Relaxed structures: P-31c Ti6O(10-11) on Fm-3m Cu(100)

1 cell of Ti6O(10-11) on 8 of Cu(100), with [1-210] along [011]; the film is strained by −1.0% and −3.1% in the plane and +1.9% along its normal. The learned potential PET-MAD placed the film on the substrate, for up to three pairs of terminations. DFT then relaxed up to 6 Å on each side of the interface, with the rest of the substrate held and the rest of the film rigid, and the same atoms of each slab alone.

The interface (56 Cu, 6 O and 36 Ti atoms), relaxed in r2SCAN+rVV10:
98
Lattice="-5.0479 0 0 -2.5239 -10.0957 0 0 0 38.4" pbc="T T F"
Cu -5.048 -7.573 7.54
Cu -2.524 -7.573 7.54
Cu -5.048 -5.049 7.54
Cu -2.524 -5.049 7.54
Cu -5.048 -2.525 7.54
Cu -2.524 -2.525 7.54
Cu -2.524 -0.001 7.54
Cu 0 -0.001 7.54
Cu -6.311 -8.835 9.258
Cu -3.787 -8.835 9.258
Cu -6.311 -6.311 9.258
Cu -3.787 -6.311 9.258
Cu -3.787 -3.787 9.258
Cu -1.263 -3.787 9.258
Cu -3.787 -1.263 9.258
Cu -1.263 -1.263 9.258
Cu -5.047 -7.571 11.035
Cu -2.523 -7.571 11.035
Cu -5.047 -5.047 11.035
Cu -2.523 -5.047 11.035
Cu -5.047 -2.523 11.035
Cu -2.523 -2.523 11.035
Cu -2.523 0.001 11.035
Cu 0.001 0.001 11.035
Cu -6.31 -8.834 12.789
Cu -3.786 -8.834 12.789
Cu -6.31 -6.31 12.789
Cu -3.786 -6.31 12.789
Cu -3.786 -3.786 12.789
Cu -1.262 -3.786 12.789
Cu -3.786 -1.262 12.789
Cu -1.262 -1.262 12.789
Cu -7.562 -10.085 14.564
Cu -5.032 -10.089 14.558
Cu -5.045 -7.556 14.55
Cu -2.523 -7.555 14.571
Cu -5.07 -5.055 14.583
Cu -2.525 -5.062 14.583
Cu -5.056 -2.541 14.571
Cu -2.51 -2.545 14.57
Cu -6.264 -8.752 16.308
Cu -3.781 -8.821 16.339
Cu -3.797 -3.826 16.332
Cu -3.769 -1.261 16.262
Cu -1.239 -1.27 16.347
Cu -6.33 -6.309 16.423
Cu -3.82 -6.346 16.363
Cu -1.277 -3.815 16.413
Cu -7.479 -10.052 17.919
Cu -2.565 -2.44 18.013
Cu -5.118 -10.031 18.144
Cu -2.507 -7.614 18.238
Cu -5.077 -5.085 18.199
Cu -2.681 -5.146 18.211
Cu -4.94 -2.595 18.184
Cu -4.958 -7.628 18.289
Ti -1.036 -0.946 19.746
Ti -1.61 -3.65 19.868
Ti -6.142 -6.305 20.145
Ti -6.718 -9.014 20.299
Ti -3.506 -1.582 20.525
Ti -4.312 -4.374 20.797
Ti -3.537 -6.963 21.018
O -2.734 -3.233 21.5
Ti -4.426 -9.616 21.723
O -2.74 -8.562 22.082
Ti -1.092 -2.155 22.139
Ti -1.94 -4.928 22.363
Ti -6.157 -7.492 22.653
Ti -4.387 -0.162 22.885
Ti -3.591 -2.749 23.309
Ti -4.45 -5.525 23.593
Ti -3.566 -8.063 23.961
Ti -1.859 -0.751 24.379
Ti -1.077 -3.359 24.756
Ti -1.864 -6.136 24.99
Ti -6.106 -8.711 25.404
O -5.251 -5.041 25.522
Ti -4.378 -1.378 25.645
Ti -3.594 -3.956 26.046
O -2.711 -0.287 26.191
Ti -4.373 -6.708 26.337
Ti -3.573 -9.289 26.724
Ti -1.848 -1.95 27.014
Ti -6.154 -4.573 27.355
Ti -1.879 -7.315 27.747
Ti -6.054 -9.933 28.047
Ti -4.412 -2.609 28.37
Ti -3.617 -5.198 28.799
Ti -4.418 -7.88 29.06
Ti -0.936 -0.405 29.405
O -2.754 -6.877 29.639
Ti -1.859 -3.078 29.664
Ti -6.214 -5.666 29.981
Ti -6.853 -8.477 30.297
O -5.218 -2.114 30.29
Ti -3.541 -1.032 30.573
Ti -4.247 -3.703 30.951

The strained slab of P-31c Ti6O(10-11) alone (6 O and 36 Ti atoms), relaxed in r2SCAN+rVV10:
42
Lattice="-5.0479 0 0 -2.5239 -10.0957 0 0 0 25.6" pbc="T T F"
Ti -1.301 -0.772 7.045
Ti -1.816 -3.622 7.322
Ti -6.14 -6.308 7.672
Ti -6.875 -9.132 7.994
Ti -3.659 -1.601 8.184
Ti -4.478 -4.366 8.572
Ti -3.55 -6.91 8.854
O -2.788 -3.232 9.054
Ti -4.48 -9.62 9.254
Ti -1.131 -2.077 9.559
O -2.776 -8.585 9.735
Ti -1.927 -4.882 9.876
Ti -6.146 -7.462 10.211
Ti -4.401 -0.147 10.573
Ti -3.622 -2.732 10.881
Ti -4.401 -5.534 11.254
Ti -3.587 -8.086 11.586
Ti -1.865 -0.781 11.965
Ti -1.058 -3.361 12.308
Ti -1.851 -6.132 12.589
Ti -6.093 -8.707 13.004
O -5.238 -5.037 13.121
Ti -4.365 -1.374 13.245
Ti -3.581 -3.952 13.645
O -2.698 -0.283 13.791
Ti -4.361 -6.704 13.937
Ti -3.56 -9.285 14.324
Ti -1.835 -1.946 14.614
Ti -6.141 -4.569 14.954
Ti -1.866 -7.311 15.347
Ti -6.042 -9.929 15.646
Ti -4.399 -2.605 15.969
Ti -3.604 -5.194 16.398
Ti -4.406 -7.876 16.66
Ti -0.924 -0.401 17.004
O -2.742 -6.873 17.239
Ti -1.846 -3.074 17.263
Ti -6.201 -5.662 17.581
Ti -6.84 -8.473 17.897
O -5.205 -2.11 17.89
Ti -3.529 -1.028 18.172
Ti -4.234 -3.699 18.55

The interface (56 Cu, 6 O and 36 Ti atoms), relaxed in r2SCAN+rVV10:
98
Lattice="-5.0479 0 0 -2.5239 -10.0957 0 0 0 38.4" pbc="T T F"
Cu -5.048 -7.573 7.481
Cu -2.524 -7.573 7.481
Cu -5.048 -5.049 7.481
Cu -2.524 -5.049 7.481
Cu -5.048 -2.525 7.481
Cu -2.524 -2.525 7.481
Cu -2.524 -0.001 7.481
Cu 0 -0.001 7.481
Cu -6.311 -8.835 9.199
Cu -3.787 -8.835 9.199
Cu -6.311 -6.311 9.199
Cu -3.787 -6.311 9.199
Cu -3.787 -3.787 9.199
Cu -1.263 -3.787 9.199
Cu -3.787 -1.263 9.199
Cu -1.263 -1.263 9.199
Cu -5.047 -7.571 10.976
Cu -2.523 -7.571 10.976
Cu -5.047 -5.047 10.976
Cu -2.523 -5.047 10.976
Cu -5.047 -2.523 10.976
Cu -2.523 -2.523 10.976
Cu -2.523 0.001 10.976
Cu 0.001 0.001 10.976
Cu -6.31 -8.834 12.73
Cu -3.786 -8.834 12.73
Cu -6.31 -6.31 12.73
Cu -3.786 -6.31 12.73
Cu -3.786 -3.786 12.73
Cu -1.262 -3.786 12.73
Cu -3.786 -1.262 12.73
Cu -1.262 -1.262 12.73
Cu -5.032 -7.571 14.503
Cu -2.518 -7.571 14.502
Cu -5.053 -5.033 14.497
Cu -2.536 -5.031 14.504
Cu -5.073 -2.526 14.526
Cu -2.529 -2.526 14.516
Cu -5.048 -0.019 14.515
Cu -2.508 -0.017 14.511
Cu -6.28 -8.841 16.221
Cu -6.298 -6.257 16.225
Cu -3.753 -8.851 16.295
Cu -3.784 -6.308 16.277
Cu -3.823 -3.799 16.292
Cu -1.328 -3.773 16.343
Cu -3.785 -1.292 16.288
Cu -1.273 -1.276 16.353
Cu -2.422 -7.528 17.893
Cu -5.06 -10.025 18.006
Cu -5.083 -5.076 18.016
Cu -5.074 -7.524 18.09
Cu -5.09 -2.549 18.118
Cu -4.92 -0.045 18.138
Cu -2.606 -5.097 18.227
Cu -2.674 -2.611 18.194
Ti -3.5 -8.516 19.792
Ti -1.518 -1.129 19.864
Ti -1.037 -3.829 20.076
Ti -6.676 -6.556 20.242
Ti -5.953 -9.182 20.537
Ti -4.179 -1.87 20.701
O -5.173 -5.429 20.91
Ti -3.49 -4.406 21.225
O -2.646 -0.744 21.525
Ti -4.385 -7.094 21.776
Ti -3.542 -9.744 22.15
Ti -1.74 -2.416 22.339
Ti -6.103 -5.015 22.682
Ti -6.891 -7.768 22.984
Ti -3.516 -0.276 23.326
Ti -4.329 -3.054 23.692
Ti -3.524 -5.627 24.118
Ti -4.329 -8.397 24.421
Ti -1.003 -0.888 24.797
O -2.65 -7.309 24.891
Ti -1.778 -3.651 25.012
Ti -6.046 -6.224 25.447
O -5.17 -2.571 25.575
Ti -6.829 -8.995 25.688
Ti -3.505 -1.478 26.06
Ti -4.291 -4.231 26.408
Ti -3.499 -6.83 26.74
Ti -4.312 -9.577 27.11
Ti -1.02 -2.1 27.408
Ti -1.788 -4.86 27.787
Ti -6.013 -7.452 28.124
Ti -4.291 -0.132 28.412
O -5.161 -9.095 28.937
Ti -3.472 -2.722 28.868
Ti -4.294 -5.402 29.103
Ti -3.463 -7.994 29.456
O -2.625 -4.418 29.693
Ti -1.741 -0.633 29.765
Ti -1.004 -3.219 29.983
Ti -1.667 -6.015 30.359
Ti -6.115 -8.746 30.679
Ti -4.2 -1.253 31.015

The strained slab of P-31c Ti6O(10-11) alone (6 O and 36 Ti atoms), relaxed in r2SCAN+rVV10:
42
Lattice="-5.0479 0 0 -2.5239 -10.0957 0 0 0 25.6" pbc="T T F"
Ti -3.691 -8.457 7.067
Ti -1.768 -1.043 7.33
Ti -1.117 -3.778 7.676
Ti -1.791 -6.649 8.044
Ti -6.096 -9.176 8.24
O -5.24 -5.391 8.311
Ti -4.415 -1.838 8.574
Ti -3.547 -4.387 8.869
O -2.726 -0.727 9.09
Ti -4.4 -7.061 9.193
Ti -3.588 -9.642 9.571
Ti -1.832 -2.366 9.883
Ti -6.14 -4.989 10.197
Ti -6.799 -7.757 10.651
Ti -3.567 -0.265 10.92
Ti -4.333 -3.063 11.296
Ti -3.566 -5.643 11.649
Ti -4.326 -8.421 11.99
Ti -0.993 -0.886 12.34
O -2.67 -7.297 12.47
Ti -1.788 -3.641 12.586
Ti -6.056 -6.214 13.021
O -5.18 -2.561 13.15
Ti -6.839 -8.984 13.263
Ti -3.515 -1.467 13.635
Ti -4.301 -4.22 13.982
Ti -3.51 -6.82 14.315
Ti -4.323 -9.566 14.684
Ti -1.03 -2.09 14.983
Ti -1.798 -4.849 15.362
Ti -6.023 -7.441 15.698
Ti -4.301 -0.122 15.987
Ti -3.482 -2.711 16.442
O -5.171 -9.084 16.512
Ti -4.304 -5.392 16.677
Ti -3.474 -7.983 17.03
O -2.635 -4.407 17.267
Ti -1.752 -0.622 17.339
Ti -1.015 -3.209 17.558
Ti -1.678 -6.005 17.933
Ti -6.125 -8.735 18.254
Ti -4.211 -1.242 18.59

The interface (56 Cu, 6 O and 36 Ti atoms), relaxed in r2SCAN+rVV10:
98
Lattice="-5.0479 0 0 -2.5239 -10.0957 0 0 0 38.4" pbc="T T F"
Cu -5.048 -7.573 7.456
Cu -2.524 -7.573 7.456
Cu -5.048 -5.049 7.456
Cu -2.524 -5.049 7.456
Cu -5.048 -2.525 7.456
Cu -2.524 -2.525 7.456
Cu -2.524 -0.001 7.456
Cu 0 -0.001 7.456
Cu -6.311 -8.835 9.174
Cu -3.787 -8.835 9.174
Cu -6.311 -6.311 9.174
Cu -3.787 -6.311 9.174
Cu -3.787 -3.787 9.174
Cu -1.263 -3.787 9.174
Cu -3.787 -1.263 9.174
Cu -1.263 -1.263 9.174
Cu -5.047 -7.571 10.952
Cu -2.523 -7.571 10.952
Cu -5.047 -5.047 10.952
Cu -2.523 -5.047 10.952
Cu -5.047 -2.523 10.952
Cu -2.523 -2.523 10.952
Cu -2.523 0.001 10.952
Cu 0.001 0.001 10.952
Cu -6.31 -8.834 12.706
Cu -3.786 -8.834 12.706
Cu -6.31 -6.31 12.706
Cu -3.786 -6.31 12.706
Cu -3.786 -3.786 12.706
Cu -1.262 -3.786 12.706
Cu -3.786 -1.262 12.706
Cu -1.262 -1.262 12.706
Cu -7.565 -10.091 14.476
Cu -5.034 -10.082 14.476
Cu -2.53 -7.554 14.485
Cu -5.046 -7.548 14.477
Cu -5.071 -5.052 14.508
Cu -2.532 -5.056 14.489
Cu -5.054 -2.544 14.494
Cu -2.517 -2.538 14.48
Cu -6.283 -8.772 16.202
Cu -3.755 -1.261 16.195
Cu -3.77 -8.811 16.259
Cu -6.373 -6.298 16.338
Cu -3.808 -6.319 16.295
Cu -3.776 -3.83 16.269
Cu -1.308 -3.814 16.303
Cu -1.265 -1.254 16.252
Cu -7.474 -10.015 17.864
Cu -5.015 -2.529 17.901
Cu -5.047 -7.607 18.006
Cu -2.563 -2.489 18.042
Cu -5.074 -10.074 18.055
Cu -5.1 -5.034 18.08
Cu -2.544 -7.606 18.274
Cu -2.679 -5.138 18.262
Ti -0.911 -0.926 19.767
Ti -1.523 -3.674 19.972
Ti -5.876 -6.313 20.119
Ti -6.436 -9.07 20.236
O -4.98 -2.566 20.404
Ti -4.043 -4.343 20.736
Ti -3.287 -1.56 20.718
O -4.961 -7.942 20.95
Ti -3.274 -6.902 21.191
Ti -4.13 -9.587 21.831
Ti -0.726 -2.161 22.235
Ti -1.565 -4.926 22.444
Ti -5.916 -7.514 22.716
Ti -4.119 -0.154 23.099
Ti -3.258 -2.76 23.454
Ti -4.102 -5.571 23.659
Ti -3.322 -8.121 24.19
O -2.451 -4.462 24.263
Ti -1.582 -0.785 24.491
Ti -5.826 -3.372 24.864
O -7.485 -9.804 24.965
Ti -1.573 -6.131 25.078
Ti -5.827 -8.707 25.493
Ti -4.077 -1.37 25.772
Ti -3.295 -3.972 26.109
Ti -4.107 -6.733 26.515
Ti -3.274 -9.321 26.834
Ti -1.566 -1.98 27.189
Ti -5.809 -4.574 27.515
Ti -6.601 -7.345 27.86
Ti -5.758 -9.924 28.198
O -4.946 -6.226 28.359
Ti -4.048 -2.588 28.492
Ti -3.248 -5.155 28.798
O -2.392 -1.482 29.026
Ti -4.106 -7.877 29.234
Ti -0.69 -0.38 29.506
Ti -1.504 -3.131 29.862
Ti -5.926 -5.754 30.1
Ti -6.559 -8.513 30.441
Ti -3.359 -1.109 30.752
Ti -3.883 -3.936 31.027

The strained slab of P-31c Ti6O(10-11) alone (6 O and 36 Ti atoms), relaxed in r2SCAN+rVV10:
42
Lattice="-5.0479 0 0 -2.5239 -10.0957 0 0 0 25.6" pbc="T T F"
Ti -0.981 -0.912 7.1
Ti -1.673 -3.646 7.449
Ti -5.924 -6.285 7.701
O -5.053 -2.576 7.659
Ti -6.58 -9.167 8.033
O -4.999 -7.901 8.334
Ti -3.338 -1.624 8.287
Ti -4.317 -4.268 8.606
Ti -3.309 -6.851 8.825
Ti -4.145 -9.549 9.237
Ti -0.814 -2.074 9.601
Ti -1.663 -4.857 9.938
Ti -5.926 -7.484 10.223
Ti -4.058 -0.136 10.67
Ti -3.359 -2.77 10.982
Ti -4.126 -5.569 11.266
Ti -3.338 -8.122 11.688
O -2.475 -4.436 11.806
Ti -1.587 -0.791 11.981
Ti -5.849 -3.344 12.358
O -2.458 -9.783 12.491
Ti -1.594 -6.11 12.604
Ti -5.848 -8.685 13.019
Ti -4.098 -1.348 13.297
Ti -3.316 -3.95 13.635
Ti -4.128 -6.712 14.04
Ti -3.295 -9.3 14.36
Ti -1.587 -1.958 14.715
Ti -5.83 -4.552 15.04
Ti -6.622 -7.324 15.386
Ti -5.779 -9.902 15.723
O -4.967 -6.205 15.884
Ti -4.069 -2.567 16.018
Ti -3.269 -5.133 16.324
O -2.413 -1.461 16.551
Ti -4.127 -7.855 16.759
Ti -0.711 -0.359 17.032
Ti -1.525 -3.109 17.388
Ti -5.947 -5.733 17.626
Ti -6.58 -8.491 17.967
Ti -3.38 -1.087 18.278
Ti -3.904 -3.914 18.553
